Relaxed point defects in CuHg2BS4 (Pmn21)

Each is one defect in a periodic cell, named by the atoms that it adds and removes. Nearby atoms may have rearranged, and its site needn't be the most stable one. Unless it was free, the lattice is the bulk crystal's, which may come from another functional.

Hg in place of one S atom (B8Cu8Hg17S31, charge +1, atomic moments summing to 0.6 μB), loosely relaxed in r2SCAN:
64
Lattice="7.3502 6.6786 -6.3002 7.3502 -6.6786 -6.3002 -7.3502 6.6786 -6.3002" pbc="T T T"
S 7.418 5.628 -16.94
Hg 9.323 4.536 -15.572
Hg 5.433 4.59 -15.593
S 3.652 7.679 -13.804
S 5.7 4.601 -13.075
S 9.029 4.614 -13.076
S 1.65 4.669 -13.109
S 1.68 11.305 -13.072
B 7.36 5.481 -12.573
Cu 3.673 5.742 -12.601
B -0.001 12.171 -12.588
Hg 5.506 2.08 -12.51
Hg 9.134 2.111 -12.475
Hg 1.582 2.156 -12.53
Hg 1.772 8.816 -12.469
S 7.37 5.626 -10.655
S -0.03 5.732 -10.685
S 7.319 -0.983 -10.608
S 3.723 -0.508 -10.322
S 11.016 -0.53 -10.307
S 3.673 6.121 -10.328
S -2.099 2.112 -9.967
S 9.361 2.093 -9.953
S 5.453 2.102 -9.943
S 2.045 8.737 -9.949
S -2.005 8.76 -9.893
Hg 1.778 2.058 -9.799
Cu -0.494 0.674 -9.356
Cu 7.435 0.971 -9.443
B 10.985 1.179 -9.432
Cu 0.028 7.626 -9.425
B -3.648 7.841 -9.413
B 3.683 7.828 -9.44
Hg 5.529 -2.251 -9.319
Hg 9.239 -2.114 -9.321
B 4.22 0.915 -9.277
Hg -1.852 4.619 -9.3
Hg 9.286 4.59 -9.28
Hg 1.827 4.72 -9.229
Hg 5.454 4.716 -9.204
S 3.73 0.977 -7.518
S -3.733 7.706 -7.501
S 3.678 7.687 -7.508
S 0.001 0.527 -7.159
S 7.349 0.583 -7.175
S 0.009 7.219 -7.138
S 5.699 -2.047 -6.804
S -1.627 4.622 -6.79
S 1.682 4.636 -6.697
S 5.702 4.559 -6.736
B 7.355 -1.117 -6.307
Cu 3.72 -0.925 -6.264
Cu -3.609 5.769 -6.321
Cu 3.719 5.766 -6.281
Hg 5.589 -4.556 -6.181
Hg -1.855 2.141 -6.207
B 0.016 5.524 -6.235
Hg 5.587 2.06 -6.081
Hg 1.622 2.156 -6.132
S 3.69 -0.541 -4.004
S -2.001 1.997 -3.677
S 2.043 2.068 -3.649
Cu 0.054 0.907 -3.197
S -0.089 0.463 -0.93

Hg in place of one S atom (B8Cu8Hg17S31, charge -1, atomic moments summing to 0.6 μB), loosely relaxed in r2SCAN:
64
Lattice="7.3502 6.6786 -6.3002 7.3502 -6.6786 -6.3002 -7.3502 6.6786 -6.3002" pbc="T T T"
S 7.351 5.692 -17.11
B 3.754 7.83 -15.66
Hg 5.579 4.593 -15.474
Hg 9.12 4.591 -15.487
S 3.913 7.701 -13.716
S 1.648 4.685 -13.115
S 1.68 11.231 -13.107
S 5.678 4.379 -12.88
S 9.024 4.382 -12.894
B 0.002 5.578 -12.568
Cu 3.658 5.747 -12.568
Hg 1.647 2.184 -12.518
B 7.352 5.067 -12.353
Hg 1.944 8.729 -12.418
Hg 5.459 1.882 -12.309
Hg 9.254 1.891 -12.309
S 7.351 -0.962 -10.625
S 7.357 5.623 -10.571
S 0.005 5.68 -10.635
S 3.709 6.166 -10.298
S 3.577 -0.542 -10.242
S 11.128 -0.542 -10.245
Cu -0.001 1.194 -10.065
S -2.061 2.194 -9.978
S 2.061 2.193 -9.975
S -2.033 8.76 -9.895
S 2.037 8.756 -9.894
S 5.292 1.996 -9.805
S 9.409 1.996 -9.806
Hg 5.414 -2.134 -9.378
Hg 9.292 -2.136 -9.386
B 3.598 1.152 -9.358
Cu -0.001 7.631 -9.433
B -3.699 7.873 -9.403
B 3.705 7.872 -9.402
Cu 7.35 0.91 -9.34
Hg 5.427 4.523 -9.308
Hg 9.292 4.525 -9.306
Hg -1.895 4.711 -9.212
Hg 1.908 4.712 -9.213
Hg -0.008 0.079 -7.753
S -3.777 7.716 -7.479
S 3.782 7.714 -7.479
S 3.438 1.024 -7.415
S 7.351 0.636 -7.072
S 0.007 7.338 -7.139
S 5.705 -1.996 -6.81
S 5.677 4.554 -6.808
S -1.683 4.787 -6.747
S 1.688 4.783 -6.748
B 7.355 5.461 -6.391
Cu 3.686 -0.935 -6.273
Hg -1.341 2.187 -6.273
Hg 1.336 2.181 -6.279
B 0.004 5.634 -6.28
Hg 5.716 -4.501 -6.22
Cu -3.748 5.803 -6.226
Cu 3.748 5.801 -6.227
Hg 5.409 2.054 -6.118
S 3.653 -0.511 -4
S -2.034 2.092 -3.685
S 2.039 2.091 -3.689
Cu 0.002 1.016 -3.253
S 0.007 0.473 -1

Hg in place of one S atom (B8Cu8Hg17S31, charge -3, atomic moments summing to 0.7 μB), loosely relaxed in r2SCAN:
64
Lattice="7.3502 6.6786 -6.3002 7.3502 -6.6786 -6.3002 -7.3502 6.6786 -6.3002" pbc="T T T"
S 7.521 5.687 -16.939
Hg 5.582 4.635 -15.591
S 3.456 7.79 -13.723
S 2.141 4.399 -13.43
S 8.762 4.815 -13.259
Hg 1.122 8.753 -13.281
S 1.703 11.395 -13.11
S 5.585 4.646 -13.039
B 0.038 12.288 -12.605
Hg 9.273 2.48 -12.522
B 7.179 5.59 -12.54
Cu 3.665 5.862 -12.539
Hg 5.542 2.082 -12.434
Hg 12.668 1.783 -12.302
Hg 1.819 1.98 -12.269
S -0.417 3.839 -11.81
Hg 0.722 6.687 -11.379
S 7.081 -1.268 -10.717
S 7.342 5.685 -10.609
S 3.967 -0.379 -10.362
S 3.639 6.121 -10.265
S 11.004 -0.596 -10.212
S 9.245 1.988 -9.975
S -2.009 8.796 -9.963
S 5.491 2.121 -9.887
S 2.192 2.188 -9.854
S 2.046 8.812 -9.912
S -2.254 2.132 -9.834
Hg 9.082 -2.241 -9.683
Hg 2.462 -2.141 -9.641
Cu 7.424 0.68 -9.452
Hg -1.159 5.327 -9.55
B 10.918 1.139 -9.374
B 3.801 1.269 -9.434
B 3.653 7.857 -9.388
Cu -0.583 0.668 -9.337
Hg 9.372 4.617 -9.333
Hg 1.617 4.743 -9.289
Hg 5.448 4.608 -9.234
Cu -0.002 7.839 -9.133
S 6.726 -0.702 -7.757
Hg 4.616 -2.451 -7.594
S -3.66 7.706 -7.567
S 3.825 1.159 -7.452
S 3.5 7.53 -7.472
S -0.303 0.645 -7.082
S -1.657 4.662 -7.032
S 0.087 7.288 -6.952
B 7.746 -1.778 -6.749
S 1.65 4.574 -6.741
S 5.719 4.729 -6.741
Cu 3.179 -0.629 -6.253
Hg 1.679 2.023 -6.323
B -0.028 5.464 -6.258
Cu -3.591 5.783 -6.333
Hg 5.923 2.069 -6.232
Cu 3.709 5.692 -6.165
Hg -2.099 2.406 -5.981
S 3.826 -0.566 -4.074
S 2.022 1.929 -3.754
S -2.094 2.154 -3.505
B 3.704 1.166 -3.184
Cu -0.169 0.935 -3.1
S 0 0.637 -0.841

B in place of one S atom (B9Cu8Hg16S31, charge +1), loosely relaxed in r2SCAN:
64
Lattice="7.3502 6.6786 -6.3002 7.3502 -6.6786 -6.3002 -7.3502 6.6786 -6.3002" pbc="T T T"
S 7.346 5.668 -16.885
Hg 5.394 4.521 -15.662
Hg 9.298 4.522 -15.661
B 3.714 7.867 -15.698
S 3.83 7.723 -13.754
S 5.678 4.525 -13.129
S 9.021 4.523 -13.128
S 1.655 4.662 -13.116
S 1.641 11.248 -13.02
B 7.35 5.328 -12.77
Cu 3.673 5.755 -12.6
Hg 1.791 2.183 -12.503
B -0.004 12.169 -12.51
Hg 5.547 2.054 -12.433
Hg 9.137 2.052 -12.433
Hg 1.854 8.7 -12.43
S 7.348 6.007 -10.793
S -0.005 5.683 -10.661
S 7.346 -0.992 -10.628
S 3.66 -0.502 -10.294
S 11.033 -0.503 -10.297
S 3.724 6.138 -10.319
Cu -0.005 1.143 -9.941
S -2.03 2.141 -9.949
S 2.018 2.141 -9.946
S 5.315 2.082 -9.886
S 9.382 2.087 -9.89
S -2.044 8.703 -9.919
S 2.031 8.7 -9.919
Hg 5.434 -2.142 -9.367
Hg 9.257 -2.135 -9.364
Cu 7.351 0.947 -9.442
B 3.628 1.189 -9.398
Cu -0.009 7.589 -9.405
B 3.72 7.859 -9.407
Hg -1.872 4.661 -9.262
Hg 1.86 4.663 -9.261
Hg 5.265 4.562 -9.185
Hg 9.427 4.565 -9.186
S 3.514 1.044 -7.454
S -3.71 7.656 -7.483
S 3.703 7.658 -7.485
S 7.346 0.59 -7.153
S -0.009 7.209 -7.135
S 5.687 -2.015 -6.819
S -1.665 4.591 -6.754
S 1.658 4.591 -6.749
S 5.703 4.567 -6.72
Hg -1.398 2.037 -6.368
Hg 1.4 2.039 -6.359
B 7.347 -1.135 -6.299
Cu 3.672 -0.922 -6.3
B -0.003 5.505 -6.259
Cu -3.689 5.721 -6.278
Cu 3.684 5.723 -6.282
Hg 5.547 -4.493 -6.208
B -0.003 0.229 -6.06
Hg 5.491 2.019 -6.132
S 3.616 -0.539 -4.017
S -2.013 2.079 -3.668
S 2.004 2.083 -3.668
B 3.621 1.182 -3.106
Cu -0.006 1.08 -2.953
S -0.005 0.53 -0.766

B in place of one S atom (B9Cu8Hg16S31, charge -1), loosely relaxed in r2SCAN:
64
Lattice="7.3502 6.6786 -6.3002 7.3502 -6.6786 -6.3002 -7.3502 6.6786 -6.3002" pbc="T T T"
S 7.338 5.584 -16.957
Hg 5.358 4.58 -15.579
Hg 9.335 4.622 -15.59
S 3.686 7.701 -13.804
S 5.685 4.641 -13.074
S 8.993 4.613 -13.09
S 1.627 11.296 -13.094
S 1.616 4.541 -13.024
B 7.347 5.538 -12.594
Cu 3.553 5.76 -12.594
Hg 5.433 2.121 -12.475
Hg 9.104 2.107 -12.464
B 0.049 5.532 -12.545
Hg 1.809 8.786 -12.44
Hg 1.637 1.603 -11.855
S 7.339 5.678 -10.661
S 7.377 -1.03 -10.639
S 0.085 5.709 -10.6
S 3.772 -0.565 -10.269
S 10.962 -0.534 -10.319
S 3.613 6.189 -10.312
S -2.108 2.114 -9.986
B 2.605 2.158 -10.049
S 5.445 2.065 -9.921
S 9.342 2.1 -9.935
S -2.005 8.755 -9.935
S 2.039 8.797 -9.924
Hg 1.924 4.105 -9.572
Cu 7.42 0.901 -9.438
B 3.783 1.174 -9.385
B 10.972 1.182 -9.439
Hg 5.349 4.621 -9.354
Cu 0.023 7.645 -9.411
B -3.652 7.837 -9.435
B 3.688 7.87 -9.437
Hg 5.503 -2.147 -9.274
Cu -0.567 0.621 -9.347
Hg -1.782 4.649 -9.269
Hg 9.261 4.637 -9.306
Hg 9.2 -2.139 -9.174
S 3.685 0.99 -7.466
S 3.683 7.725 -7.497
S -3.768 7.756 -7.529
S 0.049 0.568 -7.189
S 7.369 0.565 -7.133
S -0.047 7.268 -7.126
S 1.603 4.712 -6.916
S -1.681 4.636 -6.759
S 5.646 4.614 -6.81
S 5.711 -2.028 -6.747
Cu 3.673 -0.948 -6.288
B -0.008 5.542 -6.266
B 7.293 5.493 -6.309
Cu -3.679 5.839 -6.28
Cu 3.597 5.771 -6.311
Hg 5.603 -4.521 -6.221
Hg -1.717 2.106 -6.16
Hg 5.587 2.118 -6.154
Hg 1.899 2.318 -6.228
S 3.717 -0.553 -4.017
S 2.048 2.065 -3.706
S -1.981 2.061 -3.634
Cu 0.085 0.942 -3.156
S 0.013 0.536 -0.86

B in place of one S atom (B9Cu8Hg16S31, charge -3), loosely relaxed in r2SCAN:
64
Lattice="7.3502 6.6786 -6.3002 7.3502 -6.6786 -6.3002 -7.3502 6.6786 -6.3002" pbc="T T T"
S 7.23 5.711 -16.988
B 3.672 7.865 -15.728
Hg 5.38 4.556 -15.611
Hg 9.164 4.752 -15.622
S 3.686 7.732 -13.791
S 1.643 4.576 -13.061
S 5.663 4.605 -13.088
S 8.97 4.614 -13.091
S 1.621 11.298 -13.075
Cu 3.604 5.769 -12.609
Hg 9.112 2.113 -12.466
B 0.06 5.542 -12.547
B 7.314 5.505 -12.548
Hg 5.361 2.079 -12.405
Hg 1.79 8.795 -12.414
Hg 1.735 1.768 -11.904
S 7.348 -0.993 -10.606
S 7.265 5.601 -10.628
S 0.126 5.697 -10.614
S 3.738 -0.588 -10.289
S 10.967 -0.532 -10.298
S 3.575 6.281 -10.334
S 5.392 2.022 -9.888
S -2.017 2.058 -9.93
S 9.381 2.099 -9.937
S -1.986 8.714 -9.936
S 2.042 8.87 -9.902
B 2.151 1.838 -9.757
Cu 0.292 1.082 -9.497
Hg 2.026 3.98 -9.528
B -3.641 7.809 -9.464
Cu 7.382 0.958 -9.42
B 3.645 1.15 -9.406
Hg 5.129 4.54 -9.403
Cu 0.056 7.615 -9.4
B 3.699 7.932 -9.439
Hg -1.733 4.577 -9.338
Hg 9.207 4.623 -9.294
Hg 9.162 -2.198 -9.234
Hg 5.431 -2.117 -9.239
S -3.764 7.735 -7.562
S 3.702 7.757 -7.491
S 3.713 0.964 -7.449
S -0.009 0.521 -7.145
S 7.387 0.569 -7.139
S -0.048 7.279 -7.104
S 5.654 4.609 -6.844
S -1.66 4.66 -6.782
S 1.632 4.729 -6.819
S 5.736 -2.057 -6.726
Hg 1.806 2.257 -6.361
Cu 3.681 -0.959 -6.274
B 7.288 5.518 -6.325
Cu -3.662 5.833 -6.297
Cu 3.652 5.775 -6.301
Hg -1.694 2.145 -6.178
Hg 5.567 2.128 -6.175
B 0.012 5.555 -6.234
Hg 5.692 -4.595 -6.146
S 3.708 -0.596 -4.006
S 2.057 2.031 -3.762
S -1.969 2.1 -3.636
Cu 0.067 0.9 -3.207
S -0.002 0.517 -0.94

B in place of one S atom (B9Cu8Hg16S31, charge -2, atomic moments summing to 0.6 μB), relaxed in r2SCAN:
64
Lattice="7.3502 6.6786 -6.3002 7.3502 -6.6786 -6.3002 -7.3502 6.6786 -6.3002" pbc="T T T"
S 7.253 5.63 -16.988
B 3.682 7.869 -15.737
Hg 5.347 4.575 -15.605
Hg 9.237 4.676 -15.642
S 3.697 7.709 -13.8
S 5.69 4.648 -13.105
S 9.001 4.622 -13.107
S 1.617 11.294 -13.105
S 1.632 4.534 -13.013
B 7.358 5.541 -12.604
Cu 3.581 5.76 -12.592
Hg 9.103 2.118 -12.463
B 0.057 5.528 -12.53
Hg 5.401 2.125 -12.413
Hg 1.806 8.802 -12.443
Hg 1.601 1.62 -11.899
S 7.295 5.656 -10.676
S 7.355 -0.987 -10.606
S 0.079 5.723 -10.597
S 3.763 -0.574 -10.28
S 10.97 -0.521 -10.317
S 3.559 6.201 -10.309
S -2.012 2.07 -9.945
S 5.398 2.054 -9.891
S 9.38 2.103 -9.935
S -2.008 8.738 -9.915
S 2.04 8.821 -9.926
B 2.24 1.916 -9.839
Cu 0.356 0.951 -9.526
Hg 1.845 3.998 -9.529
Cu 7.398 0.961 -9.412
B 3.685 1.17 -9.394
Hg 5.213 4.571 -9.397
Cu 0.041 7.651 -9.394
B -3.665 7.838 -9.421
B 3.69 7.88 -9.444
Hg 5.468 -2.152 -9.259
Hg -1.792 4.584 -9.319
Hg 9.205 4.632 -9.323
Hg 9.176 -2.119 -9.179
S 3.687 7.741 -7.498
S -3.778 7.769 -7.503
S 3.712 0.974 -7.448
S 0.061 0.576 -7.206
S 7.39 0.556 -7.126
S -0.056 7.282 -7.104
S 5.642 4.58 -6.835
S -1.663 4.656 -6.771
S 1.622 4.722 -6.841
S 5.726 -2.051 -6.737
Cu 3.693 -0.956 -6.262
B 7.277 5.483 -6.333
Cu -3.674 5.838 -6.287
Cu 3.641 5.768 -6.317
Hg 5.618 -4.569 -6.166
Hg -1.702 2.13 -6.208
Hg 1.878 2.284 -6.246
B 0.007 5.557 -6.234
Hg 5.589 2.102 -6.142
S 3.698 -0.56 -3.984
S -1.99 2.067 -3.664
S 2.045 2.07 -3.698
Cu 0.064 0.933 -3.206
S -0.04 0.5 -0.937

B in place of one Cu atom (B9Cu7Hg16S32, charge +2), loosely relaxed in r2SCAN:
64
Lattice="7.3502 6.6786 -6.3002 7.3502 -6.6786 -6.3002 -7.3502 6.6786 -6.3002" pbc="T T T"
S 7.076 5.936 -16.966
B 5.497 6.866 -16.712
Hg 5.804 4.111 -15.391
Hg 9.492 4.628 -15.416
S 3.61 7.775 -13.786
S 1.66 4.604 -13.084
S 5.659 4.611 -12.984
S 8.971 4.597 -12.992
S 1.552 11.339 -12.929
B 0.027 5.542 -12.569
Cu 3.633 5.797 -12.646
B 7.324 5.536 -12.51
Hg 5.573 2.016 -12.41
Hg 9.187 2.097 -12.439
Hg 1.754 8.812 -12.37
Hg 1.829 2.063 -12.296
S 7.491 -0.97 -10.601
S 0.139 5.61 -10.644
S 7.339 5.672 -10.59
S 3.642 -0.53 -10.334
S 11.17 -0.521 -10.267
S 3.674 6.219 -10.346
S -2.07 1.935 -10.008
S -1.995 8.589 -10.048
S 5.372 2.022 -9.908
S 9.295 2.124 -9.921
S 2 8.814 -9.869
S 2.062 2.05 -9.848
Hg 5.504 -2.052 -9.384
Cu 7.358 0.959 -9.387
B 3.698 1.181 -9.4
B 10.884 1.256 -9.395
Hg 5.411 4.542 -9.396
Cu 0.054 7.539 -9.402
B 3.671 7.899 -9.413
Hg 2.103 4.508 -9.301
Hg 8.977 -2.469 -9.226
Hg 9.206 4.616 -9.144
Hg -1.709 5.026 -9.096
S 3.695 0.968 -7.478
S -3.693 7.729 -7.529
S 3.7 7.692 -7.484
S -0.04 0.45 -7.233
S 7.39 0.565 -7.128
S 0.041 7.214 -7.117
S 5.688 -1.964 -6.798
S 1.684 4.607 -6.766
S 5.623 4.641 -6.844
S -1.624 4.597 -6.703
Hg 5.69 -4.383 -6.488
Hg 1.666 2.093 -6.379
Hg 5.577 2.165 -6.284
B 7.214 5.588 -6.305
Cu 3.661 5.721 -6.277
Cu -3.716 5.806 -6.311
Cu 3.629 -0.957 -6.244
Hg -1.704 2.002 -6.181
B 0.044 5.502 -6.238
S 3.664 -0.634 -3.968
S 2.043 1.955 -3.797
S -2.025 2.122 -3.656
Cu -0.017 0.97 -3.185
B 3.659 1.111 -3.157
S 0.036 0.59 -0.904

B in place of one Cu atom (B9Cu7Hg16S32, charge +1, atomic moments summing to 0.7 μB), loosely relaxed in r2SCAN:
64
Lattice="7.3502 6.6786 -6.3002 7.3502 -6.6786 -6.3002 -7.3502 6.6786 -6.3002" pbc="T T T"
S 7.052 6.189 -17.092
B 5.432 6.94 -16.785
Hg 9.181 4.695 -15.473
Hg 6.45 4.025 -15.42
S 3.596 7.762 -13.798
S 1.675 4.596 -13.078
S 5.7 4.602 -13.017
S 9.036 4.627 -12.898
S 1.519 11.365 -12.91
Cu 3.695 5.771 -12.672
B 0.042 5.538 -12.57
Hg 5.555 2.101 -12.456
Hg 9.144 2.13 -12.485
B 7.347 5.505 -12.453
Hg 1.795 2.03 -12.297
Hg 1.786 8.814 -12.338
S 7.46 -1.001 -10.587
S 0.144 5.592 -10.641
S 7.329 5.672 -10.546
S 3.727 6.163 -10.358
S 3.593 -0.563 -10.277
S 11.149 -0.514 -10.259
S -2.172 2.003 -10.034
S -2.013 8.597 -10.001
S 5.365 1.966 -9.931
S 9.231 2.109 -9.925
S 2.049 8.751 -9.87
S 2.062 2.052 -9.843
Hg 5.424 -2.076 -9.38
Cu 7.335 0.925 -9.36
B 3.689 1.162 -9.392
B 10.824 1.252 -9.413
Hg 5.431 4.455 -9.387
Cu 0.058 7.543 -9.399
B -3.686 7.779 -9.429
B 3.695 7.843 -9.432
Hg 2.12 4.513 -9.3
Hg 9.005 -2.458 -9.222
Hg 9.196 4.59 -9.126
Hg -1.697 5.016 -9.094
S 3.706 0.984 -7.464
S -3.697 7.708 -7.5
S 3.69 7.662 -7.494
S -0.027 0.424 -7.2
S 7.395 0.57 -7.106
S 0.019 7.202 -7.101
S 5.7 -1.959 -6.797
S 1.671 4.6 -6.764
S 5.616 4.648 -6.835
S -1.641 4.592 -6.693
Hg 5.65 -4.38 -6.522
Hg 1.665 2.087 -6.38
B 7.185 5.658 -6.353
Cu 3.649 5.717 -6.259
Cu -3.744 5.803 -6.252
Cu 3.67 -0.924 -6.195
Hg -1.71 2 -6.218
Hg 5.584 2.155 -6.201
B 0.033 5.493 -6.223
S 3.66 -0.648 -3.923
S 2.068 1.967 -3.797
S -2.026 2.11 -3.682
Cu 0.002 1.012 -3.259
S 0.026 0.633 -1.011

Hg in place of one Cu atom (B22Cu21Hg45S88, charge +1), relaxed in r2SCAN:
176
Lattice="7.3502 13.3572 0 14.7003 0 -6.3002 -7.3502 6.6786 -12.6005" pbc="T T T"
S 7.352 12.382 -16.952
S 14.704 18.8 -16.965
S 11.058 12.817 -16.614
S 11.023 19.502 -16.611
S 5.154 8.899 -16.314
S 9.556 8.896 -16.317
S 9.382 15.423 -16.24
S 12.691 15.435 -16.238
Hg 7.353 7.673 -15.761
B 3.618 7.859 -15.721
Cu 7.354 14.328 -15.723
B 11.041 14.53 -15.722
Hg 9.222 17.923 -15.611
Hg 5.447 11.415 -15.545
Hg 9.25 11.411 -15.546
Hg 12.678 17.901 -15.534
S -3.654 7.667 -13.796
S 3.667 7.672 -13.8
S 11.035 7.682 -13.799
S 3.672 14.372 -13.794
S 11.029 14.38 -13.798
S 0.002 13.914 -13.454
S 14.703 13.914 -13.462
S -0.002 7.232 -13.447
S 7.354 13.928 -13.442
S 7.354 7.284 -13.23
S -1.658 11.302 -13.081
S 1.655 11.293 -13.08
S 5.694 11.324 -13.073
S 9.013 11.33 -13.073
S 13.043 11.295 -13.084
S 1.658 17.966 -13.121
S 5.687 17.978 -13.079
S 8.997 17.973 -13.091
S 5.689 4.62 -13.039
S 8.999 4.62 -13.039
B -0.007 5.518 -12.563
Cu 3.654 5.731 -12.573
Cu 11.025 5.749 -12.569
Hg -5.558 8.834 -12.566
B 0 12.202 -12.563
B 14.699 12.2 -12.567
Cu -3.685 12.416 -12.598
Cu 3.657 12.438 -12.59
Cu 11.057 12.452 -12.588
B -0.003 18.839 -12.595
Cu 3.655 19.09 -12.581
B 7.345 5.502 -12.499
Hg -1.77 8.811 -12.458
B 7.351 12.222 -12.547
Hg -1.778 15.483 -12.467
Hg 1.771 15.48 -12.454
Hg 5.564 15.482 -12.454
Hg 1.763 8.789 -12.442
Hg 5.445 8.849 -12.421
Hg 12.953 8.789 -12.447
Hg 9.26 8.859 -12.415
Hg 9.14 15.481 -12.442
Hg 12.934 15.454 -12.435
Hg 16.479 15.454 -12.442
S 7.35 5.649 -10.581
S 0.009 5.673 -10.64
S 0.012 12.374 -10.641
S 7.354 12.355 -10.631
S 14.704 12.365 -10.645
S -3.672 6.142 -10.302
S 3.674 6.133 -10.295
S 11.015 6.139 -10.293
S 3.678 12.808 -10.305
S 11.028 12.811 -10.304
S -1.95 8.736 -9.931
S 5.339 8.746 -9.911
S 2.039 8.752 -9.928
S 9.372 8.753 -9.909
S 12.678 8.751 -9.93
S 2.037 15.424 -9.934
S 5.345 15.417 -9.935
S 9.37 15.42 -9.927
S 12.68 15.426 -9.923
S 16.724 15.427 -9.931
Cu 0.041 7.617 -9.441
Cu 7.353 7.625 -9.428
Cu 14.677 7.616 -9.431
B 3.682 7.843 -9.399
B 11.028 7.849 -9.398
B -3.609 7.859 -9.419
Cu 0.009 14.321 -9.448
Cu 7.356 14.293 -9.424
Cu 14.695 14.307 -9.446
B 3.687 14.519 -9.414
B 11.026 14.522 -9.408
B 18.372 14.516 -9.417
Hg -1.877 4.559 -9.307
Hg 1.909 4.563 -9.294
Hg 5.423 4.562 -9.275
Hg 9.272 4.558 -9.27
Hg 12.792 4.559 -9.334
Hg -1.872 11.241 -9.305
Hg 16.593 11.24 -9.304
Hg 1.9 11.253 -9.296
Hg 5.446 11.26 -9.285
Hg 9.262 11.266 -9.279
Hg 12.806 11.253 -9.31
Hg 2.017 17.895 -9.227
S 3.671 7.676 -7.48
S 11.028 7.687 -7.478
S 3.681 14.37 -7.491
S 11.019 14.358 -7.487
S 18.349 14.353 -7.495
S 0.012 7.233 -7.154
S 14.7 7.252 -7.154
S 14.695 13.913 -7.158
S 7.35 7.23 -7.147
S 7.349 13.917 -7.145
S -1.666 4.625 -6.782
S 1.642 4.607 -6.779
S 5.686 4.614 -6.764
S 9.001 4.615 -6.761
S 13.037 4.648 -6.796
S 16.346 4.64 -6.798
S 1.652 11.297 -6.783
S 5.693 11.296 -6.77
S 9 11.299 -6.771
S 13.05 11.297 -6.791
S 16.355 11.3 -6.785
S 20.386 11.292 -6.825
Hg 12.908 2.159 -6.268
B -0.007 5.521 -6.264
B 7.341 5.52 -6.253
B 14.694 5.541 -6.276
Cu 3.647 5.728 -6.29
Cu 11.02 5.748 -6.279
B 7.345 12.206 -6.256
B 14.7 12.202 -6.268
Cu 3.676 12.428 -6.301
Cu 11.036 12.406 -6.297
Cu 18.388 12.416 -6.3
Hg 5.568 2.11 -6.155
Hg 5.573 8.789 -6.155
Hg 9.12 8.795 -6.157
Hg 16.482 8.805 -6.157
Hg 9.099 2.118 -6.149
Hg 1.785 8.8 -6.144
Hg 12.926 8.807 -6.146
Hg 5.579 15.482 -6.146
Hg 9.126 15.467 -6.141
S -0.002 5.685 -4.342
S 7.342 5.694 -4.331
S 7.346 12.365 -4.334
S 14.694 12.358 -4.342
S 3.675 6.132 -4.006
S 10.989 6.145 -4.004
S 3.66 12.808 -4.014
S 11.032 12.811 -4.015
S -2.014 2.055 -3.621
S 2.022 2.062 -3.622
S 5.328 2.071 -3.635
S 9.311 2.057 -3.627
S 2.013 8.741 -3.63
S 5.328 8.741 -3.636
S 9.366 8.757 -3.638
S 12.679 8.752 -3.629
Cu 7.319 0.934 -3.124
B 3.682 1.164 -3.118
Cu 7.355 7.641 -3.137
B 3.67 7.844 -3.114
B 11.016 7.86 -3.116
Cu 7.361 14.291 -3.12
Hg 1.905 4.569 -3.028
Hg 5.445 4.568 -3.003
Hg 9.216 4.561 -2.996
Hg 5.427 11.235 -3.049
Hg 9.257 11.249 -3.038
Hg 12.789 11.249 -2.996
S 3.671 7.681 -1.191
S 0 0.545 -0.82
